Relaxed surfaces of Mo3O14Nb2 (Imm2)

Miller indices refer to the conventional cell with roughly a = 3.7 Å, b = 34.1 Å, c = 4.0 Å. A slab's termination, or an adsorbate's site, needn't be the most stable one. Unless it was free, the lattice is the bulk crystal's, which may come from another functional.

A (010) slab (3 Mo, 2 Nb and 14 O atoms), relaxed in r2SCAN+rVV10 with the first 5 atoms held:
19
Lattice="3.7375 0 0 0 3.968 0 0 0 31.119" pbc="T T F"
O 1.869 1.981 13.693
Mo 1.869 1.658 15.559
O 0 1.93 15.559
O 1.869 3.92 15.559
O 1.869 1.981 17.426
O 0 1.817 7.384
Mo 0 1.595 9.037
O 0 3.837 9.21
O 1.869 1.911 9.559
O 0 1.957 11.276
O 1.869 0.024 11.767
Nb 1.869 2.208 11.814
Nb 1.869 2.208 19.304
O 1.869 0.024 19.352
O 0 1.957 19.843
O 1.869 1.911 21.56
O 0 3.837 21.909
Mo 0 1.595 22.082
O 0 1.817 23.735

A (010) slab (6 Mo, 4 Nb and 28 O atoms), relaxed in r2SCAN+rVV10 with the first 22 atoms held:
38
Lattice="3.7375 0 0 0 3.968 0 0 0 48.0751" pbc="T T F"
Mo 1.869 1.658 15.559
O 0 1.93 15.559
O 1.869 3.92 15.559
O 1.869 1.981 17.426
O 1.869 0.027 19.347
Nb 1.869 2.212 19.305
O 0 1.959 19.844
O 1.869 1.914 21.551
O 0 3.841 21.899
Mo 0 1.594 22.072
O 0 1.821 23.729
O 1.869 3.805 24.346
Mo 1.869 3.578 26.003
O 1.869 1.857 26.176
O 0 3.898 26.524
O 1.869 3.943 28.231
O 0 2.011 28.729
Nb 0 0.228 28.77
O 0 3.965 30.65
O 0 1.936 32.516
Mo 0 3.642 32.516
O 1.869 3.914 32.516
O 0 1.817 7.384
Mo 0 1.595 9.037
O 0 3.837 9.21
O 1.869 1.911 9.559
O 0 1.957 11.276
O 1.869 0.024 11.767
Nb 1.869 2.208 11.814
O 1.869 1.981 13.693
O 0 3.965 34.382
Nb 0 0.224 36.261
O 0 2.008 36.308
O 1.869 3.941 36.799
O 0 3.895 38.516
O 1.869 1.853 38.865
Mo 1.869 3.579 39.038
O 1.869 3.801 40.691
